Relaxed structures: Os3Sr on amorphous ZrO2

The learned potential PET-MAD made the oxide and the electrode by melting and quenching. DFT then relaxed the atoms toward forces of 0.1 eV/Å.

A periodic stack of oxide and electrode (O84Os37Sr12Zr42), relaxed in r2SCAN:
175
Lattice="10.5 0 0 0 10.5 0 0 0 26.0606" pbc="T T T"
O 8.676 1.18 0.006
O 3.046 7.618 0.097
Zr 3.445 2.56 0.192
Zr 1.054 6.596 0.476
Zr 9.468 9.691 0.697
Zr 10.196 2.74 0.868
O 8.055 7.963 0.882
O 3.363 0.545 1.06
O 0.61 4.588 1.198
O 0.302 0.743 1.312
Zr 6.936 1.37 1.375
O 5.316 2.931 1.415
O 8.056 3.181 1.548
O 0.194 8.158 1.523
O 5.22 8.646 1.679
Zr 6.641 4.668 1.772
O 4.822 5.884 1.801
O 7.941 10.188 2.064
O 2.674 2.893 2.161
O 2.112 6.377 2.396
Zr 1.912 0.424 2.507
Zr 7.135 8.346 2.545
O 2.566 9.02 2.643
O 7.577 6.169 2.834
Zr 3.921 7.452 2.825
O 0.028 2.844 3.06
Zr 1.453 4.452 3.204
O 5.971 1.191 3.295
Zr 4.419 2.732 3.387
Zr 0.903 7.949 3.555
O 0.408 9.992 3.703
O 5.989 4.109 3.757
O 0.08 6.019 3.88
O 8.756 8.241 3.985
O 2.94 1.178 4.113
O 5.584 7.928 4.119
O 3.289 4.37 4.269
O 8.54 1.124 4.451
Zr 8.671 6.219 4.472
O 2.727 7.475 4.654
Zr 9.842 2.679 4.978
O 8.557 4.258 5.107
Zr 6.641 1.01 5.298
O 1.012 3.832 5.269
Zr 9.581 9.963 5.278
O 4.905 2.353 5.381
Zr 6.366 4.229 5.735
O 0.39 8.299 5.712
O 7.106 6.354 5.918
O 7.583 9.655 5.945
Zr 3.391 0.926 6.034
Zr 6.04 8.173 6.047
O 10.434 1.078 6.197
O 5.146 10.348 6.224
Zr 2.843 4.316 6.315
Zr 2.306 7.898 6.537
O 7.139 2.531 6.56
O 4.801 4.612 6.866
O 4.354 7.863 6.98
O 2.468 9.937 7.035
O 2.718 2.457 7.153
O 2.154 5.974 7.268
Sr 0.964 1.196 8.585
Sr 4.463 9.659 8.801
Sr 6.179 2.942 9.062
Sr 9.009 6.345 9.452
Sr 2.699 6.146 9.88
Os 8.908 2.16 10.799
Os 6.236 7.525 10.778
Os 6.719 10.12 11.098
Os 4.617 1.267 11.326
Os 0.529 3.702 11.35
Os 2.399 10.063 11.395
Os 6.561 5.213 11.451
Os 0.264 8.722 11.602
Os 0.383 1.183 11.739
Os 4.493 8.951 11.83
Os 4.595 3.766 12.03
Os 8.732 4.321 12.035
Os 8.257 8.067 12.004
Os 6.847 2.15 12.071
Os 0.012 6.173 12.235
Os 2.575 2.213 12.318
Os 8.8 0.021 12.473
Os 4.362 6.45 12.453
Os 2.29 4.95 12.759
Os 2.13 7.687 13.015
Os 5.899 0.078 13.416
Os 1.078 10.087 13.712
Os 7.891 6.331 13.879
Os 3.467 0.44 14.045
Os 5.801 4.874 13.986
Os 9.932 8.085 14.001
Os 10.088 1.943 14.09
Os 7.896 3.505 14.195
Os 4.337 8.473 14.296
Os 5.485 2.371 14.469
Os 7.425 8.829 14.521
Os 3.203 3.401 14.558
Os 7.781 1.108 14.756
Os 3.587 5.969 14.892
Sr 0.155 4.984 15.139
Os 1.621 1.689 15.294
Os 9.677 10.18 15.329
Os 5.932 6.946 15.401
Sr 1.877 8.523 16.267
Sr 5.291 0.104 16.77
Sr 6.906 4.21 16.969
Sr 8.471 7.96 17.361
Sr 2.908 4.321 17.642
Sr 10.06 1.469 18.003
O 8.017 5.759 18.853
O 6.182 3.355 19.11
O 10.223 7.621 19.238
O 6.78 8.486 19.232
O 4.756 0.136 19.31
O 4.44 5.516 19.293
O 7.877 1.139 19.494
O 1.593 5.411 19.573
Zr 9.922 5.643 19.565
Zr 6.245 6.52 19.556
O 0.943 0.307 19.746
O 2.957 2.584 19.934
O 9.8 3.439 19.856
Zr 2.927 0.393 20.229
O 2.41 8.671 20.233
Zr 6.545 10.247 20.242
Zr 7.783 2.933 20.371
Zr 3.136 6.728 20.529
Zr 0.279 9.032 20.509
Zr 4.732 3.56 20.582
Zr 1.294 3.85 20.969
O 5.087 7.357 21.031
O 8.83 9.593 20.972
O 6.468 4.81 21.157
O 6.003 1.884 21.258
O 3.172 4.811 21.417
O 0.017 5.351 21.694
O 5.486 9.939 22.013
O 2.749 0.796 22.132
O 8.313 3.193 22.39
O 3.029 7.085 22.542
O 0.367 8.633 22.526
O 4.689 3.361 22.722
O 1.407 3.513 23.016
Zr 5.266 8.093 22.995
Zr 8.9 9.553 22.973
Zr 5.394 1.338 23.195
Zr 6.621 4.436 23.156
O 7.39 8.106 23.162
O 7.425 0.466 23.313
O 10.11 0.887 23.35
Zr 3.215 5.063 23.504
O 8.213 5.601 23.614
O 5.279 5.921 23.629
Zr 10.227 5.028 23.755
Zr 1.654 1.224 23.874
O 3.912 9.221 24.047
Zr 8.544 1.992 24.086
Zr 1.989 8.165 24.08
O 6.576 2.706 24.332
O 1.509 5.938 24.397
O 3.771 1.485 24.536
O 1.521 10.016 24.814
O 9.152 8.976 24.935
O 9.671 3.483 25.002
Zr 7.902 7.16 25.027
O 5.76 7.976 25.168
O 3.8 4.402 25.417
O 9.804 6.394 25.363
O 1.516 2.37 25.658
Zr 4.716 6.3 25.78
O 5.889 0.411 26.026
O 6.75 5.551 26.011
Zr 4.387 9.597 26.04

A periodic stack of oxide and electrode (O84Os37Sr12Zr42), relaxed in r2SCAN:
175
Lattice="10.5 0 0 0 10.5 0 0 0 24.7234" pbc="T T T"
O 7.919 7.093 0.071
O 2.64 1.356 0.248
O 5.275 6.963 0.176
Zr 6.612 1.007 0.42
Zr 1.615 3.225 0.422
Zr 6.633 5.342 0.654
Zr 8.931 3.242 0.963
O 0.215 4.656 1.028
O 6.949 3.052 1.1
Zr 8.765 8.898 1.213
O 2.656 6.519 1.435
O 0.015 2.12 1.523
Zr 1.567 8.484 1.548
O 10.263 7.144 1.564
O 2.937 3.451 1.95
O 8.04 0.435 1.961
O 5.324 1.172 2.006
O 8.349 4.97 2.172
O 10.441 9.681 2.177
O 5.586 5.089 2.346
O 3.087 9.783 2.259
Zr 3.335 1.347 2.373
O 7.711 8.051 2.595
Zr 3.428 5.276 2.987
Zr 10.214 5.745 3.138
Zr 9.922 0.869 3.196
O 1.423 1.154 3.415
O 1.829 8.007 3.505
O 5.661 9.641 3.622
Zr 6.619 0.971 3.803
Zr 7.112 4.369 3.809
O 4.36 6.915 3.757
O 8.46 2.356 3.859
O 5.826 2.873 3.895
O 1.508 5.239 3.85
Zr 3.82 8.806 4.018
O 3.608 1.729 4.356
O 9.847 7.212 4.444
Zr 7.084 8.339 4.461
O 8.142 10.162 4.615
O 9.133 4.688 4.704
O 6.89 6.216 4.819
O 3.87 4.58 4.97
O 10.283 0.884 5.332
Zr 1.894 1.191 5.441
Zr 1.105 7.868 5.42
O 2.607 9.674 5.447
O 5.878 1.006 5.747
O 5.245 8.298 5.742
Zr 4.91 2.76 5.806
Zr 9.348 2.813 5.944
O 1.001 3.12 5.905
Zr 4.878 6.307 5.927
O 6.834 3.829 5.964
O 2.805 6.864 5.992
Zr 8.744 6.102 6.283
O 8.138 8.152 6.266
Zr 2.022 4.88 6.352
O 0.382 6.224 6.588
Zr 8.971 10.034 6.707
O 0.235 9.075 6.75
O 3.332 1.703 6.879
O 8.411 1.482 7.076
O 9.227 4.249 7.362
Sr 4.502 9.988 7.367
Os 6.387 4.889 7.666
Os 4.028 4.571 8.248
Os 2.445 2.263 8.675
Sr 0.325 7.421 8.75
Os 7.688 6.369 9.168
Os 1.397 10.346 9.183
Os 7.602 8.825 9.345
Sr 7.316 2.022 9.353
Os 9.649 4.515 9.387
Os 0.253 2.033 9.842
Os 3.089 6.346 9.778
Os 9.54 10.046 10.038
Os 1.552 4.395 10.077
Os 5.767 5.067 10.293
Os 5.19 7.507 10.325
Os 2.856 8.777 10.268
Os 3.93 3.345 10.409
Os 5.475 9.895 10.495
Os 3.47 0.861 10.582
Os 8.208 5.058 11.363
Os 1.207 0.04 11.742
Os 10.129 3.464 11.826
Os 7.44 9.649 11.879
Os 9.241 1.067 11.965
Os 2.022 2.534 11.988
Os 6.873 7.055 12.052
Sr 10.2 7.422 12.225
Os 6.144 3.834 12.37
Os 4.62 2.062 12.791
Sr 3.543 5.524 12.766
Sr 4.141 9.215 13.149
Os 6.878 1.183 13.592
Os 8.424 3.254 13.648
Os 0.148 1.893 13.945
Os 7.51 5.519 14.036
Os 0.84 9.769 14.032
Os 8.977 10.015 13.991
Os 7.245 8.167 14.214
Os 2.67 2.505 14.316
Os 4.457 0.965 15.181
Os 6.542 10.061 15.542
Sr 0.593 4.528 15.594
Os 2.006 0.556 15.742
Sr 5.413 3.751 15.732
Sr 9.704 7.916 16.387
Sr 3.8 8.166 16.501
Sr 8.992 1.595 16.62
O 5.347 9.704 17.349
O 1.451 8.064 17.635
Zr 4.004 0.811 17.94
O 0.671 5.361 17.895
Sr 7.097 5.946 18.003
Zr 1.034 10.072 18.002
O 3.511 5.321 18.051
O 5.985 3.551 18.227
O 8.737 3.872 18.315
O 9.322 9.581 18.315
Zr 7.041 9.812 18.463
Zr 2.115 6.602 18.814
O 7.997 1.25 18.855
O 0.354 1.157 19.179
O 3.282 2.367 19.22
O 2.613 10.428 19.24
O 3.718 7.722 19.335
O 6.727 7.972 19.272
Zr 4.38 4.083 19.364
O 5.516 0.483 19.51
Zr 10.119 4.765 19.496
O 8.999 6.469 19.478
Zr 7.431 2.99 19.663
O 5.654 5.611 20.032
Zr 9.372 0.353 20.347
Zr 1.924 1.409 20.615
O 0.991 3.526 20.6
O 1.189 6.161 20.565
Zr 5.113 7.381 20.71
O 7.612 9.763 20.746
O 5.697 2.864 20.921
Zr 8.48 7.753 20.923
O 8.711 4.025 20.966
O 10.129 9.064 21.085
O 3.54 4.378 21.256
Zr 6.108 0.625 21.39
O 7.961 1.644 21.372
O 0.029 1.335 21.735
Zr 1.749 4.778 22.031
O 6.803 7.504 22.065
O 2.046 9.972 22.126
O 3.274 1.741 22.196
O 5.09 9.559 22.177
O 3.925 6.968 22.337
O 9.574 6.943 22.44
Zr 9.298 2.798 22.539
Zr 4.685 3.35 22.683
Zr 0.845 8.392 22.677
O 5.615 1.573 23.319
O 0.587 3.55 23.309
O 1.316 6.402 23.417
Zr 3.476 0.043 23.516
O 2.993 4.39 23.847
O 5.715 4.565 23.795
Zr 6.19 8.419 23.812
O 8.536 1.893 24.134
O 8.634 4.559 24.088
Zr 3.384 6.543 24.219
O 2.589 8.584 24.335
Zr 9.794 6.229 24.388
O 10.404 8.662 24.368
O 7.603 9.731 24.381
O 5.071 9.928 24.697

A periodic stack of oxide and electrode (O84Os37Sr12Zr42), relaxed in r2SCAN:
175
Lattice="10.5 0 0 0 10.5 0 0 0 25.3113" pbc="T T T"
O 2.686 2.149 0.022
O 7.384 7.4 0.039
Zr 4.316 0.474 0.067
Zr 3.96 3.962 0.207
Zr 7.457 2.15 0.318
O 9.146 3.452 0.417
O 5.636 5.217 0.407
Zr 7.516 9.444 0.398
O 5.354 2.39 0.455
O 1.476 7.938 0.613
O 2.505 5.256 0.806
O 0.687 0.699 0.985
O 2.982 10.097 1.245
O 8.478 0.638 1.299
O 9.638 8.905 1.299
O 5.9 0.201 1.565
Zr 6.03 6.767 1.685
O 0.841 3.114 1.897
O 8.016 5.654 1.851
O 4.576 8.167 1.896
O 0.04 5.605 2.105
Zr 2.413 1.435 2.205
O 7.264 2.965 2.203
O 3.553 3.387 2.281
Zr 2.383 8.466 2.339
O 7.166 8.452 2.371
Zr 9.348 7.248 2.515
Zr 9.919 0.251 2.636
Zr 5.351 2.11 2.657
Zr 9.166 3.859 2.695
Zr 1.882 4.71 2.895
O 2.758 6.565 3.098
Zr 5.434 9.5 3.229
O 1.452 10.201 3.282
O 4.076 0.63 3.519
O 5.717 6.199 3.575
O 0.542 7.847 3.562
O 9.63 1.952 3.714
O 3.683 8.767 4.216
O 9.116 9.681 4.188
O 6.67 1.02 4.255
O 2.169 2.115 4.359
O 5.105 3.149 4.403
O 0.142 4.304 4.356
O 7.927 4.223 4.531
O 8.718 6.921 4.489
O 2.778 4.878 4.933
O 6.371 8.822 5.043
Zr 3.204 6.874 5.099
Zr 2.641 10.444 5.095
Zr 6.662 6.777 5.167
Zr 0.399 2.328 5.511
Zr 6.752 2.799 5.486
Zr 10.422 8.462 5.455
Zr 7.711 10.235 5.588
Zr 3.492 3.078 5.804
O 0.687 0.298 5.851
Zr 9.36 5.147 5.851
O 1.995 8.419 6.022
O 4.829 6.647 6.167
O 3.704 0.996 6.372
O 9.423 3.251 6.625
O 10.391 6.743 6.576
O 7.572 5.83 6.738
O 7.325 1.294 6.827
O 1.768 3.037 6.844
O 8.947 9.15 6.754
O 5.255 3.338 6.905
Sr 5.505 5.406 8.308
Sr 5.021 1.301 8.482
Sr 8.644 7.473 8.456
Sr 2.102 8.408 8.586
Sr 8.895 1.894 8.807
Sr 1.921 3.72 10.145
Os 5.772 7.934 10.241
Os 9.404 5.393 10.634
Os 7.021 3.668 10.728
Os 6.251 10.255 10.68
Os 3.388 6.739 10.809
Os 7.158 6.099 11.206
Os 0.946 6.755 11.207
Os 3.839 9.238 11.231
Os 4.936 4.938 11.611
Os 5.165 2.226 11.697
Os 1.341 9.208 11.682
Os 9.406 3.257 11.81
Os 0.259 0.999 11.922
Os 7.623 1.421 11.869
Sr 8.679 8.812 11.889
Os 2.788 1.043 11.973
Os 5.377 7.554 12.768
Os 2.52 5.359 12.918
Os 10.187 5.532 13.03
Os 5.415 10.287 13.048
Os 1.016 3.369 13.319
Os 7.123 3.417 13.436
Os 3.656 3.072 13.482
Os 1.234 7.568 13.629
Os 7.488 6.054 13.658
Os 2.863 9.673 13.764
Os 9.307 1.692 13.922
Os 0.255 9.959 13.989
Os 5.009 5.211 14.101
Os 1.761 1.367 14.524
Os 6.953 8.484 14.526
Os 6.864 1.132 14.577
Os 3.51 7.224 14.572
Os 9.366 7.45 14.591
Os 8.648 10.065 15.216
Os 4.069 1.048 15.33
Os 5.46 3.089 15.352
Os 4.771 9.137 15.488
Sr 9.053 4.169 15.85
Sr 2.55 4.494 16.302
Sr 0.969 8.301 16.775
Sr 6.26 6.95 17.229
Sr 7.329 0.712 17.885
O 1.451 6.152 18.137
Zr 4.096 9.589 18.079
O 3.735 4.406 18.548
O 2.111 9.707 18.473
O 4.248 7.592 18.698
O 6.947 8.985 18.71
O 4.97 0.766 18.751
O 6.742 3.097 18.913
Zr 4.803 2.724 19.002
O 10.081 8.298 19.046
O 0.275 1.393 19.422
Zr 3.117 6.162 19.388
O 9.614 4.33 19.478
Zr 7.652 4.722 19.73
Zr 0.059 6.284 19.657
Zr 0.596 9.936 19.791
Zr 8.117 8.21 19.997
O 6.695 6.567 20.132
Zr 0.172 2.937 20.611
O 1.849 7.496 20.609
O 1.361 4.796 20.682
O 4.246 2.413 21.019
O 9.196 9.881 21.003
O 3.99 5.564 21.187
O 9.454 6.825 21.349
O 6.407 4.29 21.379
O 3.985 9.868 21.439
O 1.48 10.088 21.541
O 6.776 0.923 21.813
O 9.217 2.391 21.783
Zr 5.825 6.34 21.901
O 1.716 2.542 21.961
O 7.178 8.397 22.056
Zr 2.919 0.918 22.213
Zr 2.603 4.478 22.314
Zr 2.529 8.269 22.327
Zr 5.842 2.688 22.453
Zr 8.738 0.611 22.556
O 4.591 7.803 22.613
Zr 5.643 9.698 22.643
Zr 8.927 7.469 23.128
O 7.37 6.013 23.194
O 2.472 6.303 23.29
O 4.638 1.076 23.352
O 4.222 3.83 23.463
O 0.633 8.007 23.451
O 10.414 1.047 23.909
O 2.486 10.023 23.868
O 7.113 3.442 24.012
O 1.211 4.172 24.024
O 9.043 9.328 24.052
O 7.391 0.649 24.257
O 9.628 6.069 24.519
O 5.59 9.405 24.642
Zr 1.167 6.203 24.82
Zr 0.536 9.647 24.814
Zr 7.789 5.193 24.994
Zr 0.596 2.571 25.14

A periodic stack of oxide and electrode (O84Os37Sr12Zr42), relaxed in r2SCAN:
175
Lattice="10.5 0 0 0 10.5 0 0 0 25.5764" pbc="T T T"
Zr 0.016 7.517 0.044
Zr 7.168 8.959 0.077
O 7.909 0.354 0.23
O 5.93 4.18 0.167
Zr 7.605 5.549 0.22
O 8.508 3.417 0.326
Zr 6.831 2.206 0.438
O 2.137 6.231 0.519
Zr 4.202 5.98 0.605
O 10.344 1.703 1.099
O 8.394 7.527 1.13
O 3.907 8.059 1.187
O 0.546 4.109 1.385
O 2.573 0.153 1.522
O 10.234 9.544 1.553
O 5.268 1.773 1.853
O 3.465 4.459 1.866
O 6.256 9.397 2.001
O 0.311 6.991 2.117
O 7.975 4.901 2.244
O 5.571 6.328 2.198
Zr 9.311 3.296 2.341
O 7.739 1.964 2.399
Zr 1.582 5.429 2.408
Zr 0.911 0.598 2.512
Zr 3.987 2.839 2.998
Zr 4.905 8.115 2.991
Zr 9.566 8.259 3.114
Zr 6.566 0.552 3.297
O 2.2 2.044 3.553
O 10.115 1.929 3.746
Zr 6.763 5.543 3.698
O 10.303 4.577 3.827
O 2.991 7.462 3.797
O 8.194 9.697 3.993
O 5.25 4.133 4.101
O 8.12 7.052 4.145
O 0.432 9.787 4.148
O 2.497 4.584 4.419
O 5.437 9.559 4.402
O 5.011 1.607 4.509
O 5.494 6.874 4.832
Zr 0.885 3.202 4.936
O 0.074 7.3 4.884
O 7.55 1.5 5.168
O 7.694 4.464 5.22
Zr 1.865 8.277 5.198
Zr 9.389 0.569 5.303
Zr 3.903 5.689 5.49
Zr 9.385 5.72 5.623
Zr 6.134 3.013 5.746
Zr 7.366 8.431 5.77
Zr 4.661 0.068 6.039
O 2.831 9.833 6.062
O 0.266 1.728 6.243
O 0.175 4.468 6.452
O 2.708 6.955 6.511
O 8.681 9.729 6.615
O 4.894 4.471 6.707
O 8.273 6.94 6.836
O 5.933 9.293 6.912
O 5.38 1.665 7.116
Sr 7.209 0.396 8.362
Sr 0.403 2.858 8.549
Sr 2.653 7.854 9.123
Sr 5.18 3.916 9.253
Sr 8.441 7.034 9.567
Os 9.741 0.064 10.803
Os 8.243 2.351 10.768
Os 5.569 8.336 10.835
Os 2.481 4.402 11.034
Os 1.787 0.052 11.264
Os 10.408 4.634 11.273
Os 7.071 10.37 11.304
Os 4.021 6.361 11.527
Os 0.363 8.247 11.543
Os 0.295 2.205 11.662
Os 3.348 2.212 11.656
Os 4.49 10.296 11.747
Os 5.907 2.087 11.964
Os 7.657 4.373 12.15
Os 6.672 6.779 12.409
Os 1.555 6.17 12.464
Os 8.658 8.842 12.55
Os 2.722 8.55 12.598
Os 5.16 4.53 12.692
Os 9.271 6.351 12.855
Os 8.972 1.038 12.988
Os 2.587 0.662 13.617
Os 2.119 3.296 13.611
Os 9.643 3.68 13.592
Os 6.382 0.315 13.746
Os 0.403 9.712 13.736
Os 4.576 7.125 13.902
Os 4.544 2.472 14.091
Os 7.303 2.648 14.071
Os 4.343 9.539 14.448
Os 0.497 1.627 14.511
Os 6.79 8.369 14.498
Os 3.264 5.246 14.7
Os 0.68 5.34 14.676
Os 1.903 7.606 14.8
Os 9.823 7.768 14.811
Os 8.601 10.181 15.056
Sr 7.031 5.359 15.403
Sr 1.719 10.093 16.734
Sr 5.785 1.011 16.774
Sr 9.187 2.497 16.82
Sr 2.276 3.424 17.046
Sr 4.212 7.452 17.137
Sr 8.928 8.169 17.695
O 7.351 2.376 18.514
O 2.791 8.735 18.795
O 2.714 1.649 18.909
O 0.246 3.01 18.868
O 0.279 9.943 18.851
O 7.43 5.92 19.098
O 5.543 0.109 19.159
O 0.129 6.684 19.306
O 5.051 4.104 19.634
Zr 7.475 0.683 19.739
O 2.447 4.696 19.694
O 4.985 7.621 19.727
Zr 0.774 1.225 19.884
Zr 7.097 3.888 19.862
Zr 1.073 8.396 19.904
Zr 0.354 4.778 19.998
O 7.91 9.023 20.238
Zr 4.084 9.671 20.173
Zr 3.606 2.824 20.327
Zr 6.933 7.24 20.426
O 9.405 1.13 20.681
Zr 3.877 5.951 20.674
O 8.95 4.329 20.901
O 2.121 10.066 20.963
O 4.296 1.255 21.442
O 1.696 2.353 21.358
O 2.389 7.411 21.376
O 0.022 8.898 21.735
O 7.046 0.449 21.812
O 6.568 3.445 21.804
O 5.701 6.202 21.789
O 0.739 5.218 21.911
O 8.346 7.122 22.014
O 4.761 9.119 22.027
O 3.69 4.111 22.088
Zr 8.296 2.227 22.227
Zr 8.569 9.327 22.34
Zr 1.825 8.928 22.814
Zr 9.378 5.587 22.888
Zr 5.341 0.456 23.122
Zr 2.5 2.189 23.247
Zr 2.344 5.796 23.237
O 9.203 0.528 23.301
O 9.534 3.53 23.342
Zr 5.229 7.468 23.356
Zr 5.586 3.969 23.47
O 6.808 8.954 23.512
O 3.018 0.075 23.601
O 0.665 7.054 23.662
O 7.372 5.178 23.786
O 6.826 2.074 23.954
O 4.395 2.287 23.973
O 3.279 7.865 23.974
O 1.834 3.946 24.172
O 4.314 5.559 24.163
O 0.926 1.547 24.381
O 9.115 8.749 24.58
O 1.177 9.266 24.915
O 9.582 5.706 25.045
O 5.175 10.069 25.045
Zr 0.073 3.284 25.076
Zr 9.963 0.165 25.171
O 6.068 7.096 25.291
Zr 3.255 9.596 25.561

A periodic stack of oxide and electrode (O84Os37Sr12Zr42), relaxed in r2SCAN:
175
Lattice="10.5 0 0 0 10.5 0 0 0 24.8241" pbc="T T T"
Zr 2.395 2.272 0.039
Zr 2.407 7.89 0.377
Zr 10.072 10.49 0.416
Zr 8.009 3.166 0.494
Zr 10.405 5.105 0.574
O 3.743 1.035 0.988
O 0.68 8.846 0.961
O 4.038 3.888 1.06
O 5.97 9.865 1.118
O 1.562 6.253 1.223
O 4.098 6.518 1.23
O 1.416 3.711 1.303
O 1.19 1.141 1.483
O 6.437 1.845 1.487
O 6.532 4.442 1.476
O 8.577 9.213 1.471
O 9.561 6.701 1.596
O 6.615 7.184 1.576
O 9.051 1.481 1.669
O 3.361 8.95 1.851
O 9.368 4.073 2.309
Zr 2.864 5.043 2.253
Zr 7.428 0.191 2.397
Zr 7.956 5.73 2.389
Zr 2.779 0.284 2.657
Zr 0.159 2.558 2.722
Zr 4.938 7.868 2.688
Zr 10.027 8.372 2.842
Zr 5.73 3.182 2.97
O 4.216 1.672 3.518
O 6.096 9.497 3.582
O 3.34 6.827 3.715
O 1.073 9.664 3.693
O 1.498 4.171 3.77
O 1.714 1.629 3.915
O 4.235 4.296 3.881
O 6.756 1.599 4.032
O 7.116 4.478 4.039
O 8.498 7.038 3.958
O 8.747 9.733 4.031
O 0.63 7.136 4.12
O 9.653 1.909 4.439
O 5.819 7.085 4.416
O 3.594 9.758 4.484
Zr 5.12 0.458 5.001
Zr 7.375 8.426 4.971
Zr 2.9 2.873 5.138
Zr 2.109 8.27 5.109
Zr 0.796 5.472 5.215
Zr 0.573 0.576 5.418
Zr 4.28 5.969 5.458
Zr 8.07 1.519 5.695
Zr 7.679 5.228 5.863
O 6.784 10.321 6.04
O 4.456 1.98 6.149
O 2.668 4.697 6.093
O 9.698 5.045 6.28
O 1.502 2.064 6.38
O 1.098 9.363 6.444
O 3.696 7.532 6.499
O 7.653 7.25 6.553
O 7.694 3.188 6.654
O 5.782 5.238 6.653
O 9.531 0.72 6.778
Sr 10.149 3.044 8.04
Sr 5.458 3.251 8.233
Sr 2.106 6.627 8.376
Sr 5.931 7.343 8.413
Sr 9.806 9.386 8.381
Os 2.336 3.812 10.187
Os 7.928 0.643 10.502
Os 4.125 5.505 10.466
Os 7.922 8.454 10.694
Sr 2.648 0.353 10.807
Os 10.34 1.702 10.933
Os 10.297 4.635 10.882
Os 8.216 5.864 10.909
Os 5.744 9.723 10.899
Os 5.798 1.895 11.115
Os 0.011 7.535 11.341
Os 3.648 7.777 11.303
Os 6.186 4.597 11.361
Os 8.267 2.962 11.496
Os 1.909 5.863 11.651
Os 6.041 7.289 11.781
Os 9.683 9.904 11.778
Os 1.299 3.227 12.343
Os 3.816 3.375 12.403
Os 6.882 0.477 12.956
Os 8.544 7.309 12.982
Os 4.688 9.184 13.223
Os 6.429 3.046 13.345
Os 8.645 4.693 13.343
Os 0.487 1.078 13.39
Os 4.491 1.161 13.361
Os 4.823 5.514 13.42
Os 0.293 6.204 13.573
Os 2.688 7.525 13.556
Os 0.46 8.733 13.72
Os 2.472 4.921 14.022
Os 8.709 2.022 14.088
Os 2.465 10.158 14.17
Os 6.842 8.52 14.283
Os 8.797 10.039 14.251
Os 2.502 2.242 14.386
Os 0.106 3.652 14.537
Os 6.831 5.928 14.489
Sr 5.752 0.669 16.029
Sr 4.588 7.52 16.293
Sr 9.108 7.516 16.487
Sr 7.984 3.667 16.591
Sr 4.066 4.019 16.628
Sr 0.394 0.613 16.802
O 5.878 2.665 17.435
O 2.444 1.008 18.264
O 0.225 7.278 18.317
O 9.438 9.551 18.283
O 3.393 8.115 18.429
O 2.074 4.708 18.54
O 8.779 5.054 18.501
O 7.208 7.686 18.496
O 10.447 2.432 18.604
O 5.114 5.615 18.555
O 5.431 0 18.769
Zr 7.576 9.689 18.95
Zr 0.204 5.521 19.197
Zr 3.379 9.946 19.195
O 7.769 1.236 19.265
Zr 5.85 2.073 19.304
Zr 1.856 2.711 19.281
Zr 7.008 5.881 19.316
Zr 3.478 6.339 19.573
O 3.894 2.661 19.7
Zr 10.377 8.518 19.919
O 7.054 3.696 19.97
O 1.446 9.779 20.004
Zr 9.074 2.798 20.063
O 1.588 6.798 20.509
O 0.504 4.08 20.719
O 9.537 6.624 20.694
O 8.39 9.146 20.654
O 4.542 7.339 20.905
O 3.202 4.819 21.064
O 3.668 9.946 21.246
O 1.868 1.873 21.256
O 6.946 5.872 21.331
O 9.348 1.304 21.525
O 5.613 2.238 21.476
Zr 3.735 2.968 21.828
O 8.8 3.925 21.992
O 0.166 9.164 22.053
Zr 1.796 10.361 22.089
Zr 6.74 3.821 22.168
Zr 1.721 5.602 22.225
Zr 0.123 2.793 22.503
Zr 8.646 6.223 22.456
Zr 8.847 10.096 22.503
Zr 4.349 8.349 22.579
O 4.875 4.346 23.039
O 2.032 3.721 23.259
O 8.321 8.04 23.279
O 5.735 9.749 23.335
O 3.845 1.68 23.449
O 10.469 5.825 23.434
O 2.888 6.769 23.401
O 2.745 9.264 23.617
O 1.072 1.097 23.707
O 6.76 2.46 23.834
O 7.286 5.109 23.862
O 5.546 7.284 23.921
O 8.027 0.062 24.296
O 9.807 3.264 24.422
Zr 5.492 0.94 24.504
Zr 5.346 5.357 24.703
Zr 7 8.563 24.75
